Relaxed structures from a DFT study of the Σ67 (337)[1-10] symmetric tilt grain boundary in diamond-cubic C

They can include metastable forms and reference structures, such as a clean host or a free molecule. Learned potentials proposed many of the starting structures, and made any amorphous part.

One form of the boundary (C184), relaxed in r2SCAN:
184
Lattice="5.0347 0 0 1.2587 10.3026 0 0 0 20.6954" pbc="T T T"
C 0.627 0.802 0.023
C 3.149 0.805 0.022
C 1.888 6.48 0.443
C 4.405 6.474 0.444
C 1.888 4.947 0.466
C 4.405 4.942 0.461
C 1.891 0.351 0.773
C 4.403 0.352 0.776
C 3.15 9.091 0.947
C 5.661 9.091 0.949
C 0.628 4.472 1.22
C 3.148 4.474 1.219
C 0.626 2.969 1.347
C 3.15 2.975 1.345
C 1.888 8.641 1.705
C 4.405 8.62 1.728
C 1.888 7.083 1.907
C 4.405 7.073 1.913
C 1.893 1.014 2.135
C 4.4 1.017 2.139
C 1.893 2.526 2.114
C 4.4 2.532 2.121
C 0.629 5.034 2.644
C 3.147 5.036 2.643
C 3.138 6.559 2.653
C 5.672 6.559 2.653
C 3.147 0.543 2.844
C 0.629 0.585 2.828
C 1.888 9.409 2.982
C 4.405 9.321 3.056
C 1.889 4.625 3.462
C 4.405 4.657 3.467
C 1.89 3.078 3.635
C 4.404 3.091 3.646
C 3.096 9.2 3.856
C 5.715 9.2 3.855
C 3.103 6.643 4.232
C 5.707 6.643 4.232
C 0.629 0.991 4.292
C 3.147 0.973 4.281
C 3.147 2.55 4.393
C 0.629 2.557 4.393
C 1.888 5.757 4.635
C 1.887 0.215 4.744
C 4.407 0.214 4.743
C 4.405 5.875 4.668
C 1.005 8.033 4.767
C 2.771 8.033 4.767
C 0.63 3.009 5.902
C 3.146 3.007 5.908
C 3.501 8.436 6.018
C 5.31 8.436 6.017
C 3.192 9.966 6.142
C 5.619 9.965 6.141
C 1.888 5.428 6.248
C 4.406 5.443 6.251
C 1.887 3.809 6.394
C 4.407 3.813 6.385
C 0.629 0.074 6.839
C 3.147 0.176 6.867
C 0.629 1.674 7.009
C 3.147 1.704 7.029
C 3.153 6.007 7.038
C 5.657 6.008 7.038
C 3.187 7.634 7.268
C 5.623 7.634 7.268
C 1.883 2.013 7.813
C 4.41 2.014 7.813
C 1.884 3.497 7.895
C 4.41 3.5 7.892
C 1.888 8.11 8.016
C 4.405 8.087 8.115
C 1.888 9.689 8.209
C 4.406 9.708 8.234
C 0.629 3.985 8.604
C 3.147 3.98 8.602
C 3.147 5.498 8.581
C 5.664 5.5 8.581
C 3.144 10.122 8.993
C 5.666 10.123 8.994
C 1.885 1.356 9.161
C 4.409 1.357 9.163
C 1.888 5.976 9.345
C 4.405 5.972 9.356
C 1.888 7.503 9.472
C 4.405 7.501 9.513
C 0.632 1.822 9.913
C 3.144 1.821 9.911
C 0.63 3.363 10.034
C 3.146 3.362 10.033
C 3.142 7.96 10.265
C 5.669 7.962 10.266
C 3.144 9.498 10.369
C 5.666 9.5 10.371
C 1.888 3.828 10.791
C 4.405 3.822 10.791
C 1.888 5.361 10.809
C 4.405 5.356 10.814
C 1.891 9.951 11.124
C 4.403 9.952 11.121
C 0.633 1.212 11.296
C 3.143 1.212 11.294
C 3.145 5.828 11.566
C 5.666 5.831 11.568
C 3.143 7.328 11.693
C 5.668 7.334 11.695
C 1.888 1.683 12.075
C 4.405 1.661 12.053
C 1.888 3.23 12.261
C 4.405 3.219 12.255
C 1.893 7.77 12.469
C 4.4 7.777 12.462
C 1.893 9.286 12.487
C 4.4 9.288 12.483
C 0.621 3.744 13.001
C 3.155 3.743 13.001
C 3.147 5.267 12.991
C 5.664 5.269 12.991
C 5.664 9.718 13.175
C 3.147 9.76 13.192
C 4.405 0.894 13.33
C 1.888 0.982 13.403
C 1.889 5.645 13.815
C 4.404 5.677 13.81
C 1.889 7.211 13.994
C 4.404 7.224 13.983
C 0.578 1.103 14.203
C 3.198 1.102 14.203
C 0.586 3.66 14.58
C 3.19 3.659 14.58
C 3.146 9.329 14.629
C 5.664 9.312 14.64
C 5.664 7.746 14.741
C 3.147 7.753 14.741
C 1.888 4.427 15.016
C 4.405 4.546 14.983
C 3.522 2.27 15.115
C 5.289 2.27 15.115
C 1.887 10.089 15.091
C 4.407 10.088 15.091
C 5.664 7.293 16.25
C 3.147 7.296 16.255
C 0.983 1.867 16.365
C 2.793 1.867 16.365
C 0.675 0.337 16.489
C 3.101 0.337 16.489
C 1.888 4.859 16.599
C 4.405 4.875 16.596
C 1.887 6.49 16.733
C 4.406 6.494 16.741
C 3.146 10.127 17.215
C 5.664 10.229 17.187
C 0.636 4.295 17.386
C 3.14 4.296 17.386
C 3.146 8.599 17.377
C 5.664 8.629 17.356
C 0.67 2.668 17.616
C 3.106 2.668 17.616
C 1.883 6.803 18.24
C 4.41 6.805 18.243
C 1.883 8.288 18.161
C 4.41 8.29 18.161
C 4.405 2.193 18.363
C 1.888 2.216 18.462
C 1.888 0.595 18.582
C 4.405 0.614 18.557
C 0.63 4.802 18.929
C 3.146 4.805 18.928
C 3.147 6.322 18.95
C 5.664 6.318 18.951
C 0.627 0.179 19.341
C 3.149 0.18 19.341
C 1.885 8.945 19.511
C 4.408 8.946 19.508
C 1.888 4.331 19.704
C 4.405 4.327 19.692
C 4.405 2.799 19.82
C 1.888 2.802 19.86
C 3.149 8.482 20.258
C 5.661 8.48 20.261
C 3.147 6.941 20.38
C 5.663 6.94 20.382
C 0.625 2.341 20.614
C 3.151 2.342 20.613

One form of the boundary (C184), relaxed in r2SCAN:
184
Lattice="5.0347 0 0 -1.2587 10.3026 0 0 0 20.7178" pbc="T T T"
C 1.254 9.824 0.024
C 3.773 9.818 0.003
C 3.772 8.296 0.147
C 1.255 8.297 0.196
C 1.259 3.667 0.34
C 3.768 3.666 0.349
C 1.261 2.122 0.46
C 3.765 2.12 0.501
C -0.009 7.839 0.931
C -0.007 6.3 0.995
C 2.517 6.305 0.998
C 2.518 7.84 0.954
C -0.001 1.653 1.217
C 2.511 1.656 1.271
C -0.003 0.128 1.43
C 2.513 0.134 1.45
C 1.259 4.281 1.729
C 3.768 4.286 1.731
C 1.257 5.842 1.736
C 3.771 5.843 1.739
C -0.009 9.99 2.233
C 2.518 9.98 2.255
C -0.006 3.809 2.426
C -0.01 8.45 2.367
C 2.518 8.466 2.445
C 2.516 3.796 2.456
C -0.003 2.269 2.558
C 2.513 2.287 2.665
C 1.254 6.455 3.209
C 3.774 6.456 3.212
C 1.221 8.003 3.195
C 3.805 8.004 3.202
C 3.82 1.836 3.404
C 1.209 1.868 3.39
C 3.784 0.298 3.694
C 1.243 0.38 3.654
C -0.004 4.45 3.744
C 2.514 4.363 3.796
C -0.004 5.928 3.876
C 2.515 5.904 3.887
C 1.219 4.009 4.53
C 3.809 4.004 4.53
C -1.22 10.234 4.533
C 1.215 10.248 4.507
C 0.845 2.569 4.684
C 4.184 2.559 4.684
C -0.849 8.69 4.68
C 0.846 8.689 4.669
C -0.002 5.839 5.427
C 2.517 5.877 5.416
C 1.258 4.987 5.685
C 3.775 4.983 5.685
C 2.504 0.862 5.832
C 1.26 1.801 5.885
C 3.774 1.783 5.885
C 0.013 0.871 6.014
C 1.191 7.974 6.097
C 3.843 7.976 6.106
C -0.001 7.006 6.324
C 2.518 7.136 6.297
C 1.669 2.776 7.008
C 3.37 2.765 7.007
C 1.3 4.301 7.031
C 3.74 4.296 7.031
C 2.482 0.153 7.318
C -0.847 8.955 7.287
C 0.849 8.957 7.27
C 0.04 0.156 7.368
C 0.002 4.733 7.758
C 2.521 4.839 7.782
C 0.002 6.332 7.786
C 2.521 6.406 7.796
C 3.767 0.576 8.14
C 1.276 0.663 8.175
C 3.732 2.134 8.341
C 1.309 2.167 8.356
C 1.25 6.806 8.548
C 3.791 6.806 8.553
C 1.214 8.338 8.661
C 3.831 8.335 8.672
C 0.002 2.625 9.057
C 2.523 2.609 9.168
C 0 4.157 9.17
C 2.524 4.178 9.196
C 2.516 8.796 9.391
C 0.012 8.791 9.489
C 1.269 0.024 9.598
C 3.773 0.008 9.573
C 1.259 4.623 9.926
C 3.783 4.629 9.928
C 1.259 6.176 9.959
C 3.783 6.178 9.963
C 0.003 0.485 10.362
C 2.522 0.479 10.383
C 0.004 2.006 10.506
C 2.521 2.005 10.555
C 0.008 6.636 10.708
C 2.517 6.636 10.699
C 2.515 8.181 10.819
C 0.011 8.182 10.86
C 1.258 2.462 11.313
C 3.785 2.464 11.29
C 1.259 3.998 11.357
C 3.783 4.002 11.354
C 1.265 8.646 11.629
C 3.777 8.65 11.576
C 1.263 10.169 11.809
C 3.779 10.174 11.789
C 0.005 4.459 12.098
C 2.519 4.461 12.095
C 0.008 6.017 12.09
C 2.517 6.022 12.087
C 1.258 0.323 12.614
C 3.785 0.313 12.592
C 3.786 1.852 12.726
C 1.258 1.836 12.803
C 1.26 6.506 12.815
C 3.782 6.494 12.785
C 3.779 8.034 12.916
C 1.263 8.016 13.024
C -0.029 2.299 13.561
C 2.555 2.3 13.554
C 0.002 3.846 13.571
C 2.522 3.847 13.568
C 2.567 8.434 13.748
C -0.044 8.466 13.763
C 2.533 9.923 14.013
C 3.78 5.853 14.103
C -0.008 10.004 14.053
C 1.261 4.399 14.246
C 3.779 4.375 14.235
C 1.262 5.94 14.155
C 2.561 0.055 14.866
C 4.996 0.069 14.892
C -0.033 6.299 14.889
C 2.557 6.293 14.889
C 2.93 1.613 15.028
C 4.625 1.612 15.039
C -0.408 7.744 15.043
C 2.931 7.734 15.043
C 1.259 4.426 15.774
C 3.778 4.463 15.786
C 0.001 5.319 16.044
C 2.518 5.315 16.044
C 0.002 8.519 16.244
C 2.516 8.502 16.244
C 1.272 9.441 16.191
C 3.763 9.432 16.373
C -0.067 2.326 16.464
C 2.585 2.328 16.456
C 1.258 3.166 16.656
C 3.777 3.297 16.683
C 0.036 6.006 17.389
C 2.476 6.002 17.389
C 0.406 7.538 17.366
C 2.107 7.527 17.367
C 2.927 1.345 17.629
C 4.623 1.348 17.646
C 1.294 10.149 17.677
C 3.736 10.147 17.727
C 3.774 3.971 18.145
C 1.255 5.464 18.141
C 3.774 5.57 18.117
C 1.255 3.897 18.155
C 2.5 9.64 18.534
C 0.009 9.726 18.499
C 2.467 8.135 18.715
C 0.044 8.169 18.7
C -0.015 3.496 18.912
C 2.526 3.496 18.907
C -0.055 1.968 19.031
C 2.562 1.964 19.02
C 3.774 7.678 19.416
C 3.776 6.146 19.529
C 1.253 7.693 19.527
C 1.252 6.124 19.555
C 1.26 1.506 19.75
C 3.764 1.512 19.848
C 0.003 10.294 19.932
C 2.507 10.278 19.957
C -0.007 4.125 20.322
C 2.517 4.127 20.318
C -0.007 5.673 20.287
C 2.517 5.679 20.285

One form of the boundary (C192), relaxed in r2SCAN:
192
Lattice="5.0347 0 0 1.2587 10.3026 0 0 0 21.6076" pbc="T T T"
C 1.891 4.086 0.202
C 1.891 2.541 0.319
C 4.403 2.542 0.336
C 4.403 4.086 0.258
C 3.147 8.259 0.628
C 5.663 8.256 0.63
C 3.154 6.721 0.751
C 5.657 6.716 0.753
C 0.629 0.547 1.129
C 0.635 2.085 1.081
C 3.142 2.072 1.104
C 3.148 0.56 1.221
C 1.892 6.263 1.486
C 4.402 6.25 1.518
C 1.893 4.688 1.553
C 4.402 4.704 1.669
C 1.848 0.101 1.954
C 4.446 0.099 1.953
C 3.14 8.884 2.064
C 5.67 8.882 2.063
C 0.677 4.244 2.351
C 3.099 4.213 2.368
C 3.135 2.642 2.541
C 0.643 2.73 2.509
C 1.887 8.445 2.838
C 4.404 8.439 2.834
C 4.404 6.827 2.912
C 1.888 6.909 2.884
C 4.44 2.222 3.306
C 1.487 0.721 3.375
C 4.803 0.719 3.362
C 1.853 2.22 3.354
C 3.11 6.382 3.641
C 5.699 6.383 3.642
C 2.738 4.847 3.687
C 1.036 4.85 3.687
C 4.403 9.159 4.264
C 1.885 9.13 4.41
C 3.142 10.047 4.545
C 5.661 10.048 4.539
C 4.405 2.941 4.662
C 1.89 2.933 4.844
C 0.63 3.865 4.798
C 3.146 3.866 4.79
C 3.151 7.069 4.981
C 5.657 7.069 4.981
C 4.404 7.96 5.217
C 1.886 7.921 5.261
C 2.287 0.464 5.986
C 4.001 0.464 5.976
C 3.559 4.642 5.988
C 5.248 4.639 5.988
C 4.365 2.004 6.135
C 3.188 6.088 6.132
C 5.62 6.086 6.133
C 1.927 2.018 6.161
C 1.887 7.975 6.788
C 4.405 8.02 6.788
C 1.886 6.437 6.865
C 4.405 6.538 6.915
C 0.618 2.372 6.975
C 3.159 2.452 7.013
C 0.582 3.913 7.26
C 3.193 3.943 7.278
C 3.146 8.536 7.463
C 5.663 8.536 7.464
C 3.177 10.08 7.476
C 5.633 10.078 7.48
C 1.884 4.361 7.995
C 4.409 4.348 8.104
C 0.631 0.239 8.236
C 1.884 5.874 8.199
C 4.408 5.894 8.233
C 3.144 0.224 8.311
C 0.626 1.75 8.414
C 3.15 1.76 8.436
C 3.137 6.363 8.923
C 5.673 6.367 8.926
C 3.143 7.921 8.941
C 5.666 7.924 8.944
C 1.886 2.202 9.219
C 4.407 2.203 9.232
C 1.886 3.729 9.385
C 4.407 3.731 9.438
C 1.89 8.384 9.694
C 4.402 8.383 9.693
C 1.891 9.911 9.744
C 4.401 9.913 9.763
C 0.638 4.198 10.168
C 3.138 4.196 10.166
C 3.136 5.751 10.297
C 5.673 5.754 10.299
C 1.885 0.066 10.547
C 4.407 0.064 10.515
C 1.886 1.586 10.658
C 4.407 1.586 10.653
C 4.402 6.216 11.006
C 1.89 6.216 11.061
C 1.89 7.76 11.14
C 4.402 7.762 11.122
C 0.63 2.047 11.434
C 3.146 2.044 11.432
C 0.636 3.586 11.557
C 3.139 3.581 11.555
C 3.152 8.23 11.908
C 5.658 8.218 11.885
C 5.664 9.756 11.932
C 3.146 9.742 12.025
C 4.402 4.04 12.29
C 1.891 4.053 12.322
C 4.4 5.615 12.357
C 1.892 5.599 12.473
C 1.847 10.204 12.757
C 4.445 10.202 12.758
C 0.624 1.421 12.867
C 3.153 1.419 12.867
C 3.195 6.09 13.172
C 5.616 6.059 13.155
C 5.65 7.573 13.313
C 3.158 7.66 13.344
C 1.889 1.863 13.638
C 4.406 1.857 13.641
C 4.405 3.393 13.688
C 1.889 3.475 13.716
C 1.853 8.08 14.11
C 4.44 8.083 14.158
C 1.491 9.584 14.165
C 4.807 9.581 14.179
C 0.594 3.92 14.446
C 3.183 3.921 14.445
C 3.556 5.456 14.491
C 5.258 5.452 14.491
C 1.891 1.144 15.068
C 4.408 1.173 15.214
C 0.633 0.254 15.343
C 3.152 0.255 15.349
C 1.888 7.362 15.466
C 3.147 6.437 15.594
C 5.664 6.438 15.602
C 4.403 7.37 15.647
C 0.637 3.234 15.785
C 3.142 3.233 15.784
C 1.889 2.343 16.02
C 4.408 2.382 16.065
C 1.046 5.664 16.792
C 2.734 5.66 16.791
C 2.292 9.838 16.78
C 4.006 9.839 16.789
C 0.673 4.216 16.937
C 3.105 4.214 16.936
C 1.928 8.298 16.938
C 4.367 8.284 16.965
C 1.889 2.283 17.591
C 4.407 2.327 17.592
C 1.888 3.765 17.719
C 4.407 3.866 17.669
C 3.135 7.851 17.817
C 5.675 7.931 17.779
C 3.1 6.36 18.082
C 5.712 6.389 18.064
C 0.66 0.225 18.284
C 3.116 0.223 18.28
C 0.631 1.767 18.268
C 3.147 1.767 18.267
C 4.409 5.942 18.799
C 1.884 5.955 18.907
C 1.885 4.409 19.037
C 4.409 4.429 19.003
C 5.663 10.064 19.039
C 3.149 10.079 19.114
C 3.144 8.542 19.24
C 5.668 8.552 19.218
C 0.627 2.379 19.748
C 3.15 2.381 19.745
C 0.62 3.935 19.729
C 3.156 3.94 19.727
C 1.886 8.1 20.036
C 4.408 8.1 20.023
C 1.886 6.572 20.242
C 4.408 6.573 20.189
C 4.402 0.391 20.548
C 1.891 1.919 20.496
C 4.403 1.919 20.498
C 1.892 0.389 20.567
C 3.156 6.107 20.97
C 5.655 6.104 20.972
C 0.62 4.549 21.103
C 3.157 4.551 21.1
C 1.886 10.239 21.319
C 4.408 10.236 21.351
C 1.886 8.716 21.457
C 4.408 8.717 21.461

One form of the boundary (C92), relaxed in r2SCAN:
92
Lattice="2.5173 0 0 -1.2587 10.3026 0 0 0 20.6804" pbc="T T T"
C 0.629 2.345 0.013
C 0.629 0.807 0.12
C -0.629 6.48 0.543
C 1.888 4.947 0.563
C 1.888 0.354 0.872
C 0.629 9.094 1.044
C 0.629 4.477 1.319
C 0.629 2.974 1.443
C -0.629 8.634 1.812
C -0.629 7.083 2.01
C 1.888 1.017 2.235
C 1.888 2.531 2.214
C 0.629 5.039 2.743
C 0.629 6.564 2.755
C 0.629 0.564 2.933
C -0.629 9.367 3.112
C 1.888 4.646 3.564
C 1.888 3.087 3.737
C 0.629 9.203 3.953
C 0.629 6.646 4.339
C 0.629 0.982 4.383
C 0.629 2.553 4.488
C 1.888 0.214 4.838
C -0.629 5.815 4.753
C 0.629 8.039 4.865
C 0.629 3.006 5.998
C 0.629 8.441 6.113
C 0.629 9.96 6.233
C -0.629 5.432 6.344
C 1.888 3.807 6.483
C 0.629 0.123 6.948
C 0.629 1.684 7.111
C 0.629 6.003 7.129
C 0.629 7.626 7.352
C 1.888 2.009 7.905
C 1.888 3.495 7.986
C -0.629 8.097 8.154
C -0.629 9.695 8.312
C 0.629 3.979 8.695
C 0.629 5.496 8.672
C 0.629 10.119 9.085
C 1.888 1.353 9.253
C -0.629 5.971 9.441
C -0.629 7.499 9.579
C 0.629 1.818 10.002
C 0.629 3.359 10.125
C 0.629 7.958 10.353
C 0.629 9.496 10.46
C 1.888 3.822 10.883
C -0.629 5.355 10.903
C -0.629 9.948 11.212
C 0.629 1.209 11.384
C 0.629 5.826 11.659
C 0.629 7.328 11.783
C 1.888 1.669 12.153
C 1.888 3.22 12.35
C -0.629 7.771 12.554
C -0.629 9.286 12.575
C 0.629 3.738 13.095
C 0.629 5.263 13.084
C 0.629 9.739 13.273
C 1.888 0.936 13.453
C -0.629 5.657 13.904
C -0.629 7.216 14.077
C 0.629 1.1 14.293
C 0.629 3.656 14.68
C 0.629 9.321 14.723
C 0.629 7.749 14.828
C 1.888 4.488 15.093
C 0.629 2.264 15.205
C -0.629 10.089 15.179
C 0.629 7.297 16.339
C 0.629 1.861 16.453
C 0.629 0.342 16.573
C 1.888 4.87 16.684
C -0.629 6.495 16.823
C 0.629 10.179 17.288
C 0.629 4.3 17.469
C 0.629 8.619 17.451
C 0.629 2.677 17.692
C -0.629 8.293 18.245
C -0.629 6.808 18.326
C 1.888 2.205 18.494
C 1.888 0.608 18.652
C 0.629 4.807 19.013
C 0.629 6.324 19.035
C 0.629 0.183 19.425
C -0.629 8.949 19.593
C 1.888 4.332 19.781
C 1.888 2.803 19.919
C 0.629 8.484 20.343
C 0.629 6.944 20.466

The cleaved cell (C184, net moment 2 μB), relaxed in r2SCAN:
184
Lattice="5.0347 0 0 -1.2587 10.3026 0 0 0 33.7178" pbc="T T F"
C 2.528 5.238 6.849
C 1.32 4.383 6.852
C 3.73 4.358 6.863
C 1.776 3.119 7.015
C 3.27 3.086 7.012
C -0.765 9.16 7.323
C 0.763 9.153 7.317
C 2.464 0.138 7.432
C 0.056 0.15 7.436
C 0.005 4.82 7.472
C 0.003 6.284 7.717
C 2.525 6.328 7.66
C 1.267 0.828 7.928
C 3.772 0.636 8.008
C 3.745 2.193 8.16
C 1.291 2.274 8.166
C 1.259 6.793 8.337
C 3.785 6.795 8.343
C 1.239 8.326 8.496
C 3.801 8.328 8.503
C -0.003 2.673 8.888
C -0.002 4.177 8.996
C 2.523 2.61 9.055
C 2.527 4.078 9.241
C 2.516 8.801 9.242
C 0.009 8.797 9.343
C 1.265 0.043 9.502
C 3.777 0.028 9.466
C 1.258 4.627 9.768
C 3.785 4.637 9.77
C 1.27 6.172 9.805
C 3.773 6.177 9.811
C 0.003 0.498 10.238
C 2.521 0.475 10.266
C 0.004 2.023 10.361
C 2.519 1.984 10.43
C 0.008 6.636 10.547
C 2.517 6.64 10.546
C 0.01 8.184 10.718
C 2.515 8.186 10.674
C 1.254 2.465 11.176
C 3.788 2.466 11.153
C 1.249 3.998 11.23
C 3.794 4.004 11.227
C 3.776 8.654 11.434
C 1.265 8.646 11.491
C 1.262 10.163 11.687
C 3.779 10.179 11.663
C 0.008 6.018 11.944
C 2.517 6.024 11.942
C 0.006 4.46 11.97
C 2.519 4.465 11.954
C 1.257 0.323 12.486
C 3.785 0.313 12.463
C 3.787 1.853 12.593
C 3.782 6.495 12.641
C 1.256 1.837 12.671
C 1.26 6.506 12.672
C 3.779 8.036 12.775
C 1.262 8.014 12.884
C -0.029 2.3 13.43
C 2.555 2.303 13.419
C 0.002 3.847 13.441
C 2.522 3.849 13.432
C 2.567 8.436 13.608
C -0.044 8.467 13.623
C 2.533 9.925 13.88
C -0.009 10.006 13.92
C 1.261 5.939 14.014
C 3.78 5.853 13.962
C 1.261 4.398 14.112
C 3.779 4.375 14.101
C 2.56 0.058 14.731
C -0.033 6.3 14.748
C 2.557 6.294 14.748
C 4.995 0.069 14.76
C 2.93 1.617 14.897
C 4.623 1.615 14.91
C -0.408 7.745 14.901
C 2.931 7.735 14.9
C 1.26 4.427 15.642
C 3.778 4.465 15.653
C 0.001 5.321 15.905
C 2.518 5.317 15.906
C 0.001 8.522 16.1
C 2.516 8.505 16.1
C 1.272 9.446 16.05
C 3.763 9.437 16.23
C -0.068 2.332 16.341
C 2.585 2.334 16.333
C 1.258 3.17 16.532
C 3.776 3.302 16.558
C 0.035 6.006 17.249
C 2.476 6.002 17.248
C 0.406 7.539 17.217
C 2.107 7.528 17.217
C 2.927 1.353 17.506
C 4.622 1.356 17.522
C 1.294 10.157 17.536
C 3.736 10.154 17.585
C 1.255 3.902 18.041
C 3.773 3.976 18.029
C 1.255 5.464 18.002
C 3.774 5.569 17.977
C 2.5 9.646 18.387
C 0.009 9.735 18.352
C 0.045 8.171 18.545
C 2.467 8.137 18.559
C -0.015 3.5 18.805
C 2.525 3.5 18.801
C -0.055 1.976 18.916
C 2.561 1.974 18.906
C 3.773 7.679 19.255
C 1.252 6.12 19.406
C 3.776 6.142 19.381
C 1.255 7.693 19.366
C 1.259 1.517 19.636
C 3.764 1.523 19.734
C 1.261 0.001 19.784
C 2.506 10.287 19.809
C -0.007 5.668 20.14
C 2.517 5.674 20.139
C -0.007 4.127 20.23
C 2.517 4.13 20.227
C 1.254 9.833 20.581
C 3.772 9.828 20.562
C 1.257 8.297 20.738
C 3.772 8.297 20.688
C 1.258 3.669 20.986
C 3.769 3.668 20.995
C 1.259 2.135 21.085
C 3.765 2.133 21.123
C -0.006 6.289 21.544
C 2.516 6.293 21.548
C -0.009 7.834 21.454
C 2.519 7.836 21.488
C -0.002 1.672 21.847
C 2.511 1.672 21.892
C -0.004 0.14 21.986
C 2.512 0.144 22.002
C 1.258 5.829 22.284
C 3.769 5.828 22.285
C 1.257 4.285 22.407
C 3.769 4.289 22.408
C -0.008 8.44 22.849
C -0.008 9.992 22.757
C 2.515 9.98 22.779
C 2.52 8.458 22.942
C -0.005 2.289 23.231
C -0.007 3.823 23.152
C 2.516 3.808 23.18
C 2.513 2.299 23.337
C 1.256 6.455 23.733
C 3.772 6.451 23.73
C 1.221 7.996 23.665
C 3.812 7.986 23.666
C 1.202 1.873 24.048
C 3.823 1.843 24.062
C 1.241 0.349 24.172
C 3.779 0.257 24.208
C -0.003 5.936 24.295
C 2.514 5.899 24.326
C 2.513 4.413 24.591
C -0.005 4.504 24.556
C -1.227 10.105 24.983
C 1.213 10.16 24.99
C -0.842 8.626 25.067
C 0.841 8.649 25.078
C 1.224 4.053 25.396
C 3.801 4.051 25.395
C 0.822 2.568 25.477
C 4.201 2.561 25.475
C 2.505 0.814 26.213
C 1.215 7.758 26.248
C 3.819 7.751 26.245
C 0.002 0.635 26.258
C 1.214 1.439 26.39
C 3.81 1.42 26.378
C 1.254 5.036 26.588
C 3.774 5.035 26.588
C 2.515 7.211 26.552
C 2.514 5.738 26.749
C -0.001 7.104 26.658
C -0.002 5.671 26.869

The cleaved cell (C184, net moment 2 μB), relaxed in r2SCAN:
184
Lattice="5.0347 0 0 -1.2587 10.3026 0 0 0 33.7178" pbc="T T F"
C 0.001 5.983 6.864
C 2.519 6.042 6.882
C -0.001 7.43 7.012
C 1.274 5.345 7.097
C 3.765 5.344 7.097
C 2.518 7.5 7.17
C 3.741 1.74 7.336
C 1.304 1.759 7.325
C 1.211 8.066 7.446
C 3.822 8.073 7.443
C 2.515 0.954 7.455
C 0.011 1.136 7.5
C 1.697 2.884 8.238
C 3.347 2.876 8.24
C 1.299 4.368 8.299
C 3.744 4.364 8.299
C 0.838 8.947 8.624
C -0.839 8.971 8.613
C 2.484 0.123 8.727
C 0.045 0.179 8.72
C 0.003 4.722 9.093
C 2.522 4.829 9.139
C 0.003 6.204 9.343
C 2.521 6.278 9.375
C 3.772 0.577 9.506
C 1.275 0.669 9.544
C 1.315 2.188 9.675
C 3.728 2.157 9.659
C 1.246 6.772 9.935
C 3.794 6.778 9.934
C 1.21 8.31 10.018
C 3.825 8.321 10.019
C 0.002 2.613 10.388
C 2.524 2.605 10.493
C 0 4.12 10.514
C 2.525 4.141 10.546
C 2.514 8.778 10.742
C 0.007 8.773 10.84
C 2.519 10.3 10.936
C 1.265 0.015 10.961
C 1.258 4.597 11.282
C 3.784 4.604 11.283
C 1.256 6.146 11.367
C 3.785 6.152 11.369
C 0.003 0.467 11.725
C 2.522 0.463 11.74
C 0.003 1.985 11.853
C 2.521 1.986 11.895
C 0.007 6.614 12.097
C 2.517 6.613 12.087
C 0.008 8.166 12.221
C 2.514 8.163 12.182
C 3.785 2.444 12.639
C 1.258 2.442 12.661
C 1.259 3.973 12.715
C 3.783 3.979 12.711
C 3.776 8.632 12.938
C 1.263 8.629 12.989
C 1.263 10.152 13.169
C 3.778 10.157 13.151
C 0.005 4.437 13.461
C 2.519 4.439 13.457
C 0.007 5.995 13.471
C 2.516 6 13.468
C 1.257 0.304 13.975
C 3.784 0.295 13.953
C 3.785 1.832 14.082
C 1.258 1.816 14.16
C 1.259 6.485 14.191
C 3.781 6.472 14.161
C 3.778 8.015 14.28
C 1.261 7.997 14.387
C -0.029 2.28 14.919
C 2.554 2.28 14.913
C 0.002 3.825 14.935
C 2.522 3.826 14.932
C -0.045 8.448 15.125
C 2.566 8.416 15.11
C 2.532 9.905 15.374
C -0.009 9.987 15.414
C 3.779 5.831 15.476
C 1.261 5.919 15.528
C 1.261 4.376 15.613
C 3.779 4.352 15.602
C 2.56 0.037 16.226
C 4.995 0.051 16.254
C -0.033 6.278 16.26
C 2.557 6.272 16.26
C 2.93 1.595 16.392
C 4.623 1.594 16.404
C -0.409 7.725 16.404
C 2.93 7.715 16.404
C 1.259 4.404 17.146
C 3.778 4.442 17.158
C 0.001 5.297 17.414
C 2.518 5.293 17.414
C 1.271 9.424 17.548
C 0.001 8.501 17.601
C 2.516 8.484 17.601
C 3.762 9.416 17.729
C -0.067 2.31 17.838
C 2.585 2.312 17.83
C 1.257 3.148 18.032
C 3.777 3.279 18.058
C 0.406 7.517 18.72
C 2.106 7.506 18.72
C 0.035 5.984 18.758
C 2.475 5.979 18.758
C 2.927 1.33 19.001
C 4.622 1.334 19.019
C 1.294 10.134 19.031
C 3.736 10.132 19.082
C 1.254 3.881 19.541
C 3.773 3.954 19.529
C 1.254 5.443 19.513
C 3.773 5.546 19.488
C 0.009 9.712 19.848
C 2.5 9.623 19.883
C 0.044 8.148 20.047
C 2.466 8.114 20.061
C -0.016 3.48 20.306
C 2.525 3.479 20.295
C -0.055 1.956 20.414
C 2.56 1.951 20.399
C 3.772 7.655 20.758
C 1.252 6.101 20.924
C 3.775 6.121 20.898
C 1.255 7.672 20.87
C 1.261 1.495 21.129
C 3.762 1.501 21.228
C 0.003 10.279 21.276
C 2.506 10.264 21.301
C -0.008 4.11 21.734
C 2.516 4.109 21.719
C -0.007 5.649 21.662
C 2.516 5.654 21.662
C 3.772 9.798 22.047
C 1.254 9.812 22.072
C 1.258 8.276 22.24
C 3.77 8.27 22.186
C 1.268 3.65 22.475
C 3.757 3.65 22.484
C 1.263 2.114 22.577
C 3.762 2.113 22.617
C -0.01 7.811 22.951
C 2.518 7.812 22.996
C -0.007 6.271 23.08
C 2.515 6.271 23.091
C 0 1.629 23.323
C 2.511 1.667 23.393
C -0.004 0.11 23.466
C 2.512 0.132 23.495
C 1.247 5.806 23.836
C 3.778 5.809 23.838
C 1.258 4.27 23.92
C 3.767 4.277 23.922
C -0.007 9.977 24.216
C -0.01 8.426 24.339
C 2.515 9.963 24.254
C 2.518 8.43 24.442
C -0.009 3.724 24.466
C -0.004 2.254 24.689
C 2.518 3.822 24.708
C 2.518 2.314 24.85
C 1.232 7.954 25.174
C 3.795 7.954 25.181
C 1.25 6.426 25.312
C 3.772 6.426 25.311
C 3.806 1.834 25.577
C 1.226 1.914 25.577
C 3.779 0.263 25.718
C 1.25 0.459 25.805
C 2.512 5.935 25.944
C -0.009 5.947 25.991
C 2.51 4.475 26.223
C -1.206 10.058 26.284
C 1.202 10.07 26.28
C -0.764 8.767 26.374
C 0.764 8.773 26.368
C 4.279 2.737 26.72
C 0.741 2.77 26.72
C 3.819 4.014 26.841
C -0.012 4.889 26.838
C 1.197 4.038 26.854
